Relaxed structures from a DFT study of an adlayer of EtCp on Ni-terminated δ-Ni2Si(100) (axes b < a < c)

They can include metastable forms and reference structures, such as a clean host or a free molecule. Learned potentials proposed many of the starting structures, and made any amorphous part.

A slab (C7H9Ni48Si24), relaxed in rev-vdW-DF2 with the first 32 atoms held:
88
Lattice="10.2355 0 0 -0.551 10.2207 0 0 0 27.5" pbc="T T F"
Ni 0.311 1.679 6
Ni 7.85 4.234 6
Ni 5.154 6.789 6
Ni 2.457 9.344 6
Ni 4.737 0.949 6.646
Ni 2.041 3.504 6.646
Ni 9.58 6.059 6.646
Ni 6.883 8.614 6.646
Si 9.008 0.055 6.872
Si 6.311 2.61 6.872
Si 3.615 5.165 6.872
Si 0.918 7.72 6.872
Si 2.542 1.332 7.232
Si -0.155 3.887 7.232
Si 7.384 6.443 7.232
Si 4.687 8.998 7.232
Ni 8.507 2.226 7.459
Ni 5.81 4.782 7.459
Ni 3.114 7.337 7.459
Ni 0.417 9.892 7.459
Ni 6.777 0.401 8.104
Ni 4.081 2.956 8.104
Ni 1.384 5.511 8.104
Ni 8.923 8.067 8.104
Ni 0.762 2.154 8.508
Ni 8.3 4.709 8.508
Ni 5.604 7.264 8.508
Ni 2.907 9.819 8.508
Ni 9.268 0.329 9.154
Ni 6.571 2.884 9.154
Ni 3.874 5.439 9.154
Ni 1.178 7.994 9.154
Si 2.293 3.771 9.24
Si 5.01 1.212 9.349
Si 9.828 6.345 9.35
Si 7.143 8.889 9.352
Si 8.733 2.465 9.793
Si 6.044 5.017 9.784
Si 3.336 7.583 9.783
Si 0.643 10.13 9.792
Ni 2.786 1.576 9.874
Ni 0.074 4.143 9.879
Ni 7.615 6.691 9.943
Ni 4.924 9.242 9.943
Ni 7.203 0.846 10.544
Ni 9.342 8.514 10.542
Ni 4.53 3.354 10.574
Ni 1.756 5.982 10.574
Ni 2.498 9.387 11.049
Ni 0.347 1.716 11.068
Ni 7.888 4.273 11.052
Ni 5.179 6.816 11.056
Ni 2.023 3.484 11.433
Ni 4.7 0.95 11.596
Ni 9.58 6.02 11.595
Ni 6.863 8.593 11.583
Si 3.578 5.129 11.932
Si 2.521 1.336 12.174
Ni 8.475 2.204 12.245
Si -0.148 3.87 12.183
Ni 5.8 4.748 12.245
Ni 3.08 7.327 12.241
Ni 0.398 9.853 12.235
Si 6.223 2.526 12.282
Si 7.373 6.425 12.271
Si 0.839 7.622 12.284
Si 4.671 8.987 12.271
Si 8.391 10.204 12.293
Ni 6.74 0.361 12.906
Ni 8.885 8.026 12.904
Ni 3.969 3.043 13.002
Ni 1.478 5.403 13
H 0.348 2.038 14.402
C 3.905 4.397 14.672
C 2.814 5.404 14.674
H 4.93 4.672 14.927
H 3.007 6.445 14.938
C 3.308 3.126 14.968
C 1.596 4.704 14.959
C 1.893 3.305 15.095
H 2.157 0.478 15.195
H 3.842 2.245 15.329
H 0.675 5.156 15.335
C 0.886 2.245 15.358
C 1.441 0.929 15.9
H 0.629 0.204 16.045
H 0.105 2.649 16.026
H 1.952 1.074 16.864

A slab (C7H9Ni48Si24), relaxed in rev-vdW-DF2 with the first 32 atoms held:
88
Lattice="10.2355 0 0 -0.551 10.2207 0 0 0 27.5" pbc="T T F"
Ni 0.311 1.679 6
Ni 7.85 4.234 6
Ni 5.154 6.789 6
Ni 2.457 9.344 6
Ni 4.737 0.949 6.646
Ni 2.041 3.504 6.646
Ni 9.58 6.059 6.646
Ni 6.883 8.614 6.646
Si 9.008 0.055 6.872
Si 6.311 2.61 6.872
Si 3.615 5.165 6.872
Si 0.918 7.72 6.872
Si 2.542 1.332 7.232
Si -0.155 3.887 7.232
Si 7.384 6.443 7.232
Si 4.687 8.998 7.232
Ni 8.507 2.226 7.459
Ni 5.81 4.782 7.459
Ni 3.114 7.337 7.459
Ni 0.417 9.892 7.459
Ni 6.777 0.401 8.104
Ni 4.081 2.956 8.104
Ni 1.384 5.511 8.104
Ni 8.923 8.067 8.104
Ni 0.762 2.154 8.508
Ni 8.3 4.709 8.508
Ni 5.604 7.264 8.508
Ni 2.907 9.819 8.508
Ni 9.268 0.329 9.154
Ni 6.571 2.884 9.154
Ni 3.874 5.439 9.154
Ni 1.178 7.994 9.154
Si 4.99 1.215 9.236
Si 9.841 6.334 9.348
Si 2.288 3.787 9.356
Si 7.153 8.878 9.355
Si 8.739 2.462 9.777
Si 6.033 5.025 9.777
Si 3.336 7.574 9.792
Si 0.641 10.127 9.792
Ni 2.775 1.584 9.885
Ni 0.074 4.137 9.94
Ni 7.622 6.686 9.935
Ni 4.926 9.244 9.885
Ni 1.805 5.956 10.542
Ni 9.344 8.511 10.542
Ni 7.229 0.79 10.585
Ni 4.446 3.427 10.587
Ni 0.362 1.725 11.034
Ni 5.196 6.838 11.035
Ni 7.889 4.277 11.054
Ni 2.483 9.374 11.081
Ni 4.73 0.94 11.427
Ni 2.036 3.457 11.604
Ni 9.574 6.051 11.58
Ni 6.835 8.606 11.602
Si 6.302 2.596 11.909
Si 2.545 1.298 12.186
Ni 8.514 2.187 12.209
Ni 5.771 4.782 12.213
Ni 3.103 7.288 12.242
Si 4.653 8.997 12.184
Ni 0.366 9.88 12.243
Si -0.161 3.88 12.272
Si 3.53 5.053 12.272
Si 7.379 6.434 12.261
Si 0.865 7.665 12.3
Si 8.346 10.184 12.284
Ni 1.349 5.476 12.907
Ni 8.888 8.028 12.905
Ni 6.6 0.492 13.001
Ni 4.181 2.779 13.002
H 8.02 3.784 14.573
C 5.382 0.55 14.715
C 4.304 1.569 14.713
C 6.607 1.236 14.991
H 3.289 1.308 15.013
C 4.922 2.832 14.999
H 6.167 5.454 15.013
H 4.626 9.741 15.008
C 6.33 2.635 15.138
H 7.534 0.769 15.332
H 4.398 3.733 15.322
C 7.352 3.677 15.452
C 6.788 5.045 15.828
H 7.601 5.761 16.012
H 8.007 3.296 16.257
H 6.166 4.991 16.735

A slab (C7H9Ni48Si24), relaxed in rev-vdW-DF2 with the first 32 atoms held:
88
Lattice="10.2355 0 0 -0.551 10.2207 0 0 0 27.5" pbc="T T F"
Ni 0.311 1.679 6
Ni 7.85 4.234 6
Ni 5.154 6.789 6
Ni 2.457 9.344 6
Ni 4.737 0.949 6.646
Ni 2.041 3.504 6.646
Ni 9.58 6.059 6.646
Ni 6.883 8.614 6.646
Si 9.008 0.055 6.872
Si 6.311 2.61 6.872
Si 3.615 5.165 6.872
Si 0.918 7.72 6.872
Si 2.542 1.332 7.232
Si -0.155 3.887 7.232
Si 7.384 6.443 7.232
Si 4.687 8.998 7.232
Ni 8.507 2.226 7.459
Ni 5.81 4.782 7.459
Ni 3.114 7.337 7.459
Ni 0.417 9.892 7.459
Ni 6.777 0.401 8.104
Ni 4.081 2.956 8.104
Ni 1.384 5.511 8.104
Ni 8.923 8.067 8.104
Ni 0.762 2.154 8.508
Ni 8.3 4.709 8.508
Ni 5.604 7.264 8.508
Ni 2.907 9.819 8.508
Ni 9.268 0.329 9.154
Ni 6.571 2.884 9.154
Ni 3.874 5.439 9.154
Ni 1.178 7.994 9.154
Si 5.002 1.217 9.33
Si 2.296 3.779 9.303
Si 9.83 6.339 9.343
Si 7.146 8.883 9.356
Si 6.058 5.044 9.701
Si 8.736 2.476 9.788
Si 3.35 7.577 9.79
Si 0.655 10.142 9.786
Ni 2.801 1.604 9.918
Ni 0.075 4.136 9.915
Ni 7.617 6.69 9.948
Ni 4.921 9.234 9.931
Ni 7.219 0.806 10.516
Ni 1.766 5.975 10.541
Ni 9.346 8.515 10.531
Ni 4.598 3.485 10.681
Ni 0.379 1.728 11.042
Ni 2.508 9.416 11.042
Ni 7.754 4.266 11.081
Ni 5.199 6.69 11.09
Ni 2.054 3.484 11.526
Ni 4.711 0.974 11.561
Ni 9.528 5.998 11.569
Ni 6.835 8.565 11.588
Si 6.272 2.581 12.106
Si 3.575 5.13 12.062
Si 2.521 1.328 12.25
Ni 8.502 2.175 12.176
Si -0.166 3.851 12.238
Ni 3.076 7.34 12.196
Si 0.826 7.638 12.214
Ni 0.391 9.862 12.221
Si 7.35 6.404 12.274
Si 4.661 9 12.26
Si 8.383 10.175 12.284
Ni 5.798 4.774 12.761
Ni 6.736 0.391 12.854
Ni 1.356 5.455 12.878
Ni 8.881 8.007 12.884
Ni 4.001 2.937 13.065
H 3.374 6.852 14.569
H 7.184 3.563 14.737
C 6.126 3.815 14.673
H 1.42 5.123 14.733
C 5.043 2.844 14.862
C 5.574 5.121 14.864
H 6.145 6.033 15.039
H 5.203 1.794 15.107
C 3.851 3.588 15.136
C 4.177 4.98 15.15
C 3.267 6.125 15.412
H 2.905 3.164 15.47
C 1.797 5.767 15.579
H 1.164 6.66 15.638
H 3.624 6.677 16.302
H 1.617 5.149 16.473

A slab (C7H9Ni48Si24), relaxed in rev-vdW-DF2 with the first 32 atoms held:
88
Lattice="10.2355 0 0 -0.551 10.2207 0 0 0 27.5" pbc="T T F"
Ni 0.311 1.679 6
Ni 7.85 4.234 6
Ni 5.154 6.789 6
Ni 2.457 9.344 6
Ni 4.737 0.949 6.646
Ni 2.041 3.504 6.646
Ni 9.58 6.059 6.646
Ni 6.883 8.614 6.646
Si 9.008 0.055 6.872
Si 6.311 2.61 6.872
Si 3.615 5.165 6.872
Si 0.918 7.72 6.872
Si 2.542 1.332 7.232
Si -0.155 3.887 7.232
Si 7.384 6.443 7.232
Si 4.687 8.998 7.232
Ni 8.507 2.226 7.459
Ni 5.81 4.782 7.459
Ni 3.114 7.337 7.459
Ni 0.417 9.892 7.459
Ni 6.777 0.401 8.104
Ni 4.081 2.956 8.104
Ni 1.384 5.511 8.104
Ni 8.923 8.067 8.104
Ni 0.762 2.154 8.508
Ni 8.3 4.709 8.508
Ni 5.604 7.264 8.508
Ni 2.907 9.819 8.508
Ni 9.268 0.329 9.154
Ni 6.571 2.884 9.154
Ni 3.874 5.439 9.154
Ni 1.178 7.994 9.154
Si 4.99 1.216 9.239
Si 2.289 3.79 9.349
Si 7.156 8.877 9.349
Si 9.84 6.333 9.352
Si 8.74 2.462 9.784
Si 6.033 5.028 9.783
Si 3.339 7.574 9.792
Si 0.643 10.13 9.793
Ni 2.771 1.588 9.879
Ni 0.076 4.136 9.942
Ni 7.621 6.687 9.943
Ni 4.931 9.241 9.874
Ni 1.803 5.958 10.542
Ni 9.349 8.512 10.544
Ni 7.227 0.799 10.574
Ni 4.452 3.427 10.574
Ni 5.195 6.832 11.049
Ni 0.349 1.718 11.052
Ni 7.876 4.261 11.056
Ni 2.493 9.381 11.068
Ni 4.72 0.929 11.433
Ni 2.041 3.465 11.595
Ni 9.56 6.038 11.582
Ni 6.846 8.616 11.596
Si 6.275 2.574 11.933
Si 2.548 1.315 12.183
Ni 8.496 2.193 12.245
Ni 5.776 4.772 12.241
Ni 3.095 7.298 12.235
Si 4.667 9.002 12.173
Ni 0.386 9.87 12.245
Si -0.166 3.87 12.27
Si 3.535 5.067 12.284
Si 7.368 6.432 12.271
Si 0.853 7.649 12.293
Si 8.368 10.192 12.283
Ni 1.346 5.471 12.904
Ni 8.886 8.026 12.906
Ni 6.665 0.488 13.002
Ni 4.175 2.847 13
H 2.491 9.701 14.398
C 6.599 1.84 14.673
C 5.506 2.846 14.675
H 7.623 2.116 14.929
H 5.698 3.887 14.941
C 6.003 0.569 14.968
C 4.289 2.144 14.958
C 4.588 0.746 15.094
H 4.302 8.139 15.181
H 3.368 2.595 15.333
H 5.987 9.909 15.328
C 3.03 9.905 15.354
C 3.587 8.587 15.89
H 2.801 0.085 16.026
H 2.776 7.861 16.035
H 4.1 8.729 16.854

A slab (C7H9Ni48Si24), relaxed in rev-vdW-DF2 with the first 32 atoms held:
88
Lattice="10.2355 0 0 -0.551 10.2207 0 0 0 27.5" pbc="T T F"
Ni 0.311 1.679 6
Ni 7.85 4.234 6
Ni 5.154 6.789 6
Ni 2.457 9.344 6
Ni 4.737 0.949 6.646
Ni 2.041 3.504 6.646
Ni 9.58 6.059 6.646
Ni 6.883 8.614 6.646
Si 9.008 0.055 6.872
Si 6.311 2.61 6.872
Si 3.615 5.165 6.872
Si 0.918 7.72 6.872
Si 2.542 1.332 7.232
Si -0.155 3.887 7.232
Si 7.384 6.443 7.232
Si 4.687 8.998 7.232
Ni 8.507 2.226 7.459
Ni 5.81 4.782 7.459
Ni 3.114 7.337 7.459
Ni 0.417 9.892 7.459
Ni 6.777 0.401 8.104
Ni 4.081 2.956 8.104
Ni 1.384 5.511 8.104
Ni 8.923 8.067 8.104
Ni 0.762 2.154 8.508
Ni 8.3 4.709 8.508
Ni 5.604 7.264 8.508
Ni 2.907 9.819 8.508
Ni 9.268 0.329 9.154
Ni 6.571 2.884 9.154
Ni 3.874 5.439 9.154
Ni 1.178 7.994 9.154
Si 4.992 1.225 9.312
Si 2.292 3.783 9.346
Si 7.145 8.882 9.32
Si 9.844 6.326 9.354
Si 8.75 2.481 9.726
Si 6.044 5.024 9.785
Si 3.347 7.586 9.788
Si 0.648 10.139 9.79
Ni 2.77 1.581 9.923
Ni 0.079 4.134 9.946
Ni 7.621 6.681 9.928
Ni 4.939 9.264 9.915
Ni 4.465 3.41 10.535
Ni 1.808 5.96 10.536
Ni 9.364 8.477 10.52
Ni 7.265 0.898 10.634
Ni 5.196 6.851 11.039
Ni 0.247 1.712 11.072
Ni 7.894 4.17 11.066
Ni 2.509 9.392 11.052
Ni 4.742 0.924 11.534
Ni 6.854 8.609 11.545
Ni 2.003 3.452 11.575
Ni 9.536 6.015 11.586
Si 8.955 0.001 12.102
Si 6.269 2.558 12.081
Ni 5.776 4.77 12.177
Si 3.529 5.087 12.244
Ni 3.089 7.312 12.223
Ni 0.401 9.854 12.202
Si 2.531 1.303 12.252
Si -0.179 3.855 12.275
Si 7.357 6.432 12.261
Si 0.846 7.631 12.287
Si 4.679 8.994 12.251
Ni 8.488 2.202 12.626
Ni 4.062 2.91 12.885
Ni 1.345 5.461 12.89
Ni 8.875 8.045 12.86
Ni 6.73 0.376 13.028
C 8.449 1.96 14.691
H 4.205 2.834 14.697
C 7.794 0.652 14.82
H 9.512 2.088 14.913
C 7.447 2.945 15.039
H 7.786 9.944 14.997
C 6.426 0.881 15.123
H 7.625 4.02 15.057
H 5.448 5.025 15.148
C 6.233 2.312 15.279
H 5.72 0.126 15.47
C 4.926 2.956 15.583
C 4.986 4.433 15.953
H 3.978 4.835 16.123
H 4.395 2.377 16.359
H 5.577 4.576 16.871

A slab (C14H18Ni48Si24), relaxed in rev-vdW-DF2 with the first 32 atoms held:
104
Lattice="10.2355 0 0 -0.551 10.2207 0 0 0 27.5" pbc="T T F"
Ni 0.311 1.679 6
Ni 7.85 4.234 6
Ni 5.154 6.789 6
Ni 2.457 9.344 6
Ni 4.737 0.949 6.646
Ni 2.041 3.504 6.646
Ni 9.58 6.059 6.646
Ni 6.883 8.614 6.646
Si 9.008 0.055 6.872
Si 6.311 2.61 6.872
Si 3.615 5.165 6.872
Si 0.918 7.72 6.872
Si 2.542 1.332 7.232
Si -0.155 3.887 7.232
Si 7.384 6.443 7.232
Si 4.687 8.998 7.232
Ni 8.507 2.226 7.459
Ni 5.81 4.782 7.459
Ni 3.114 7.337 7.459
Ni 0.417 9.892 7.459
Ni 6.777 0.401 8.104
Ni 4.081 2.956 8.104
Ni 1.384 5.511 8.104
Ni 8.923 8.067 8.104
Ni 0.762 2.154 8.508
Ni 8.3 4.709 8.508
Ni 5.604 7.264 8.508
Ni 2.907 9.819 8.508
Ni 9.268 0.329 9.154
Ni 6.571 2.884 9.154
Ni 3.874 5.439 9.154
Ni 1.178 7.994 9.154
Si 4.996 1.222 9.338
Si 2.292 3.77 9.251
Si 9.838 6.332 9.348
Si 7.135 8.88 9.251
Si 8.735 2.477 9.781
Si 6.048 5.023 9.781
Si 3.338 7.587 9.781
Si 0.654 10.13 9.781
Ni 2.785 1.577 9.893
Ni 0.078 4.143 9.898
Ni 7.626 6.688 9.898
Ni 4.919 9.254 9.893
Ni 7.165 0.875 10.57
Ni 4.533 3.369 10.57
Ni 1.763 5.986 10.576
Ni 9.377 8.471 10.576
Ni 0.348 1.712 11.076
Ni 7.891 4.277 11.062
Ni 5.185 6.828 11.076
Ni 2.508 9.399 11.056
Ni 2.031 3.486 11.453
Ni 6.865 8.604 11.453
Ni 4.74 0.951 11.603
Ni 9.574 6.053 11.618
Si 8.978 0.017 11.932
Si 3.578 5.133 11.932
Si 2.549 1.342 12.203
Si 6.24 2.535 12.236
Si -0.142 3.884 12.207
Si 7.38 6.455 12.208
Si 4.697 9.005 12.203
Ni 8.489 2.222 12.261
Ni 5.807 4.764 12.262
Ni 3.084 7.341 12.254
Si 0.831 7.628 12.275
Ni 0.423 9.863 12.254
Ni 6.868 0.333 12.998
Ni 4.007 3.043 12.998
Ni 1.48 5.415 13.005
Ni 8.821 8.158 13.005
C 8.323 0.409 14.603
H 0.709 1.844 14.599
C 4.005 4.5 14.603
C 2.87 5.46 14.615
H 5.299 7.195 14.599
C 8.792 9.548 14.615
H 8.592 1.447 14.808
H 5.027 4.825 14.809
H 3.024 6.513 14.853
H -0.401 9.759 14.852
C 3.479 3.222 14.991
C 1.698 4.717 14.981
C 8.113 8.338 14.982
C 6.524 10.035 14.991
C 2.07 3.348 15.178
C 6.726 8.635 15.178
H 6.207 0.362 15.365
H 4.072 2.385 15.365
H 0.769 5.143 15.368
H 8.589 7.433 15.368
C 1.144 2.244 15.543
C 5.674 7.652 15.544
H 2.534 0.567 15.683
H 3.923 8.948 15.682
H 0.29 2.656 16.109
H 6.131 6.821 16.11
C 1.808 1.101 16.316
C 4.497 8.253 16.316
H 1.062 0.372 16.659
H 3.809 7.468 16.66
H 2.341 1.479 17.203
H 4.845 8.806 17.202

A slab (C14H18Ni48Si24), relaxed in rev-vdW-DF2 with the first 32 atoms held:
104
Lattice="10.2355 0 0 -0.551 10.2207 0 0 0 27.5" pbc="T T F"
Ni 0.311 1.679 6
Ni 7.85 4.234 6
Ni 5.154 6.789 6
Ni 2.457 9.344 6
Ni 4.737 0.949 6.646
Ni 2.041 3.504 6.646
Ni 9.58 6.059 6.646
Ni 6.883 8.614 6.646
Si 9.008 0.055 6.872
Si 6.311 2.61 6.872
Si 3.615 5.165 6.872
Si 0.918 7.72 6.872
Si 2.542 1.332 7.232
Si -0.155 3.887 7.232
Si 7.384 6.443 7.232
Si 4.687 8.998 7.232
Ni 8.507 2.226 7.459
Ni 5.81 4.782 7.459
Ni 3.114 7.337 7.459
Ni 0.417 9.892 7.459
Ni 6.777 0.401 8.104
Ni 4.081 2.956 8.104
Ni 1.384 5.511 8.104
Ni 8.923 8.067 8.104
Ni 0.762 2.154 8.508
Ni 8.3 4.709 8.508
Ni 5.604 7.264 8.508
Ni 2.907 9.819 8.508
Ni 9.268 0.329 9.154
Ni 6.571 2.884 9.154
Ni 3.874 5.439 9.154
Ni 1.178 7.994 9.154
Si 9.836 6.32 9.245
Si 4.99 1.225 9.313
Si 2.301 3.771 9.346
Si 7.134 8.891 9.329
Si 8.746 2.483 9.725
Si 6.043 5.022 9.785
Si 3.357 7.585 9.772
Si 0.646 10.144 9.778
Ni 2.77 1.579 9.931
Ni 0.084 4.132 9.903
Ni 7.623 6.693 9.881
Ni 4.938 9.269 9.927
Ni 4.469 3.413 10.54
Ni 7.262 0.9 10.637
Ni 1.84 5.907 10.578
Ni 9.316 8.501 10.567
Ni 5.229 6.867 11.024
Ni 0.248 1.716 11.068
Ni 7.888 4.181 11.098
Ni 2.512 9.397 11.066
Ni 9.562 6.029 11.438
Ni 4.753 0.943 11.539
Ni 1.983 3.476 11.594
Ni 6.9 8.597 11.581
Si 0.923 7.695 11.899
Si 6.281 2.579 12.097
Si 8.405 10.215 12.094
Si -0.189 3.867 12.206
Ni 5.76 4.789 12.198
Si 3.5 5.071 12.228
Si 7.387 6.417 12.181
Ni 3.142 7.303 12.201
Ni 0.392 9.88 12.207
Si 2.537 1.32 12.255
Si 4.709 9.007 12.257
Ni 8.509 2.198 12.643
Ni 4.064 2.918 12.895
Ni 6.737 0.399 13.032
Ni 1.225 5.597 12.987
Ni 9.039 7.894 12.982
H 2.661 8.947 14.532
C 8.387 1.985 14.718
H 4.149 2.949 14.745
C 0.029 5.69 14.706
C 9.191 6.715 14.702
C 7.706 0.69 14.848
H 9.452 2.09 14.949
H 1.368 0.372 15.023
H -0.176 4.665 15.019
C 1.26 6.374 14.971
H 8.179 6.465 15.026
C -0.414 7.976 14.974
H 7.668 9.968 15.032
C 6.342 0.943 15.14
C 7.401 2.985 15.076
H 7.588 4.057 15.09
H 5.389 5.112 15.146
C 0.991 7.773 15.114
C 6.175 2.376 15.304
H 2.188 5.904 15.3
H 9.314 8.88 15.309
C 2.013 8.817 15.425
H 5.616 0.197 15.465
C 4.882 3.048 15.618
C 1.438 10.172 15.832
H 2.796 0.671 16.031
C 4.991 4.522 15.987
H 4.005 4.934 16.248
H 2.686 8.43 16.212
H 4.356 2.487 16.412
H 0.818 10.093 16.738
H 5.657 4.657 16.854

A slab (C14H18Ni48Si24), relaxed in rev-vdW-DF2 with the first 32 atoms held:
104
Lattice="10.2355 0 0 -0.551 10.2207 0 0 0 27.5" pbc="T T F"
Ni 0.311 1.679 6
Ni 7.85 4.234 6
Ni 5.154 6.789 6
Ni 2.457 9.344 6
Ni 4.737 0.949 6.646
Ni 2.041 3.504 6.646
Ni 9.58 6.059 6.646
Ni 6.883 8.614 6.646
Si 9.008 0.055 6.872
Si 6.311 2.61 6.872
Si 3.615 5.165 6.872
Si 0.918 7.72 6.872
Si 2.542 1.332 7.232
Si -0.155 3.887 7.232
Si 7.384 6.443 7.232
Si 4.687 8.998 7.232
Ni 8.507 2.226 7.459
Ni 5.81 4.782 7.459
Ni 3.114 7.337 7.459
Ni 0.417 9.892 7.459
Ni 6.777 0.401 8.104
Ni 4.081 2.956 8.104
Ni 1.384 5.511 8.104
Ni 8.923 8.067 8.104
Ni 0.762 2.154 8.508
Ni 8.3 4.709 8.508
Ni 5.604 7.264 8.508
Ni 2.907 9.819 8.508
Ni 9.268 0.329 9.154
Ni 6.571 2.884 9.154
Ni 3.874 5.439 9.154
Ni 1.178 7.994 9.154
Si 4.991 1.224 9.333
Si 2.292 3.779 9.303
Si 9.838 6.325 9.342
Si 7.139 8.875 9.252
Si 6.053 5.046 9.703
Si 8.735 2.482 9.774
Si 3.351 7.577 9.788
Si 0.667 10.14 9.77
Ni 2.802 1.608 9.927
Ni 0.074 4.134 9.929
Ni 7.621 6.686 9.911
Ni 4.926 9.243 9.882
Ni 1.777 5.977 10.539
Ni 7.168 0.83 10.564
Ni 9.376 8.462 10.569
Ni 4.585 3.486 10.675
Ni 2.543 9.428 11.032
Ni 0.377 1.725 11.056
Ni 7.762 4.275 11.074
Ni 5.195 6.708 11.121
Ni 6.861 8.577 11.448
Ni 2.056 3.496 11.526
Ni 4.766 0.958 11.59
Ni 9.512 6.026 11.588
Si 9.016 0.024 11.88
Si 6.274 2.585 12.071
Si 3.58 5.142 12.074
Si 2.547 1.332 12.247
Ni 8.49 2.208 12.178
Si 7.344 6.412 12.217
Ni 3.068 7.354 12.222
Si 0.808 7.62 12.193
Si 4.693 8.989 12.184
Ni 0.443 9.848 12.197
Si -0.167 3.87 12.254
Ni 5.807 4.77 12.764
Ni 1.357 5.46 12.874
Ni 6.917 0.243 12.984
Ni 3.997 2.943 13.048
Ni 8.77 8.146 12.974
H 0.135 1.8 14.528
H 3.377 6.876 14.573
C 6.041 3.745 14.692
C 7.641 8.288 14.703
C 6.566 9.312 14.713
H 7.091 3.46 14.752
H 1.363 5.302 14.815
C 4.918 2.821 14.877
C 5.543 5.071 14.888
C 7.752 0.352 14.969
C 8.875 8.973 14.961
H 5.557 9.059 15.042
C 9.162 0.144 15.106
H 5.021 1.764 15.12
C 3.761 3.622 15.146
H 6.149 5.951 15.084
H 7.456 7.274 15.054
H 1.774 0.047 15.217
C 4.144 4.993 15.179
H 7.249 1.254 15.319
H -0.431 8.493 15.267
C 10.169 1.198 15.438
H 2.784 3.242 15.437
C 3.285 6.177 15.444
C 1.812 5.87 15.674
H 1.223 6.789 15.8
C 1.253 0.647 15.981
H 9.718 1.904 16.159
H 1.928 1.462 16.276
H 3.694 6.74 16.304
H 1.653 5.228 16.555
H 1.088 0.013 16.866

A slab (C21H27Ni48Si24), relaxed in rev-vdW-DF2 with the first 32 atoms held:
120
Lattice="10.2355 0 0 -0.551 10.2207 0 0 0 27.5" pbc="T T F"
Ni 0.311 1.679 6
Ni 7.85 4.234 6
Ni 5.154 6.789 6
Ni 2.457 9.344 6
Ni 4.737 0.949 6.646
Ni 2.041 3.504 6.646
Ni 9.58 6.059 6.646
Ni 6.883 8.614 6.646
Si 9.008 0.055 6.872
Si 6.311 2.61 6.872
Si 3.615 5.165 6.872
Si 0.918 7.72 6.872
Si 2.542 1.332 7.232
Si -0.155 3.887 7.232
Si 7.384 6.443 7.232
Si 4.687 8.998 7.232
Ni 8.507 2.226 7.459
Ni 5.81 4.782 7.459
Ni 3.114 7.337 7.459
Ni 0.417 9.892 7.459
Ni 6.777 0.401 8.104
Ni 4.081 2.956 8.104
Ni 1.384 5.511 8.104
Ni 8.923 8.067 8.104
Ni 0.762 2.154 8.508
Ni 8.3 4.709 8.508
Ni 5.604 7.264 8.508
Ni 2.907 9.819 8.508
Ni 9.268 0.329 9.154
Ni 6.571 2.884 9.154
Ni 3.874 5.439 9.154
Ni 1.178 7.994 9.154
Si 4.985 1.214 9.239
Si 2.297 3.778 9.326
Si 9.837 6.327 9.315
Si 7.136 8.879 9.307
Si 3.36 7.592 9.724
Si 8.757 2.486 9.761
Si 6.043 5.039 9.776
Si 0.653 10.128 9.787
Ni 2.775 1.582 9.893
Ni 0.107 4.158 9.932
Ni 7.619 6.695 9.911
Ni 4.92 9.247 9.886
Ni 7.196 0.822 10.556
Ni 4.478 3.421 10.563
Ni 1.884 6.003 10.625
Ni 9.311 8.508 10.584
Ni 0.369 1.727 11.053
Ni 7.926 4.299 11.056
Ni 5.107 6.835 11.075
Ni 2.499 9.284 11.106
Ni 4.71 0.93 11.435
Ni 6.83 8.599 11.546
Ni 2.067 3.489 11.577
Ni 9.586 6.079 11.557
Si 6.305 2.608 11.87
Si 8.927 0.001 11.994
Si 0.899 7.673 12.023
Si 3.583 5.092 12.148
Si 2.541 1.309 12.196
Ni 8.505 2.204 12.205
Si -0.136 3.888 12.247
Ni 5.815 4.793 12.218
Si 7.403 6.461 12.228
Si 4.655 8.981 12.188
Ni 0.39 9.875 12.249
Ni 3.131 7.299 12.632
Ni 6.608 0.483 12.959
Ni 4.216 2.817 12.969
Ni 1.383 5.459 12.998
Ni 8.875 8.099 13.055
H 0.753 7.542 14.544
H 9.443 0.195 14.604
H 7.873 4.203 14.627
C 1.588 6.85 14.585
C 5.409 0.586 14.682
C 4.447 1.716 14.696
C 2.967 7.303 14.715
H 7.04 8.439 14.698
C 5.22 2.904 14.909
C 8.096 8.323 14.949
H 3.195 8.358 14.883
C 6.707 1.129 14.955
H 9.498 2.367 15.027
C 9.05 9.407 14.98
H 4.558 9.805 14.993
H 3.429 1.583 15.066
C 6.596 2.548 15.066
C 1.505 5.523 15.103
H 4.819 3.874 15.189
H 5.778 5.929 15.172
H 7.558 0.551 15.312
H 1.633 9.983 15.317
H 0.575 5.037 15.391
C 3.675 6.267 15.444
C 7.682 3.497 15.46
C 2.8 5.209 15.654
C 8.99 2.833 15.887
C 5.091 6.402 15.906
C 8.568 7.353 15.908
H 5.362 7.473 15.896
C -0.186 9.099 15.947
H 8.091 6.397 16.113
H 3.023 4.28 16.179
C 1.008 9.955 16.233
H 9.678 3.575 16.318
H 7.296 4.122 16.285
H 1.227 0.782 16.375
C 9.724 7.843 16.518
H 8.82 2.057 16.649
C 5.334 5.835 17.308
H 0.088 7.312 17.255
H 2.252 8.494 17.27
H 5.145 4.751 17.35
C 1.859 9.511 17.42
H 6.368 6.012 17.635
H 2.717 10.186 17.56
H 4.662 6.314 18.036
H 1.272 9.511 18.351
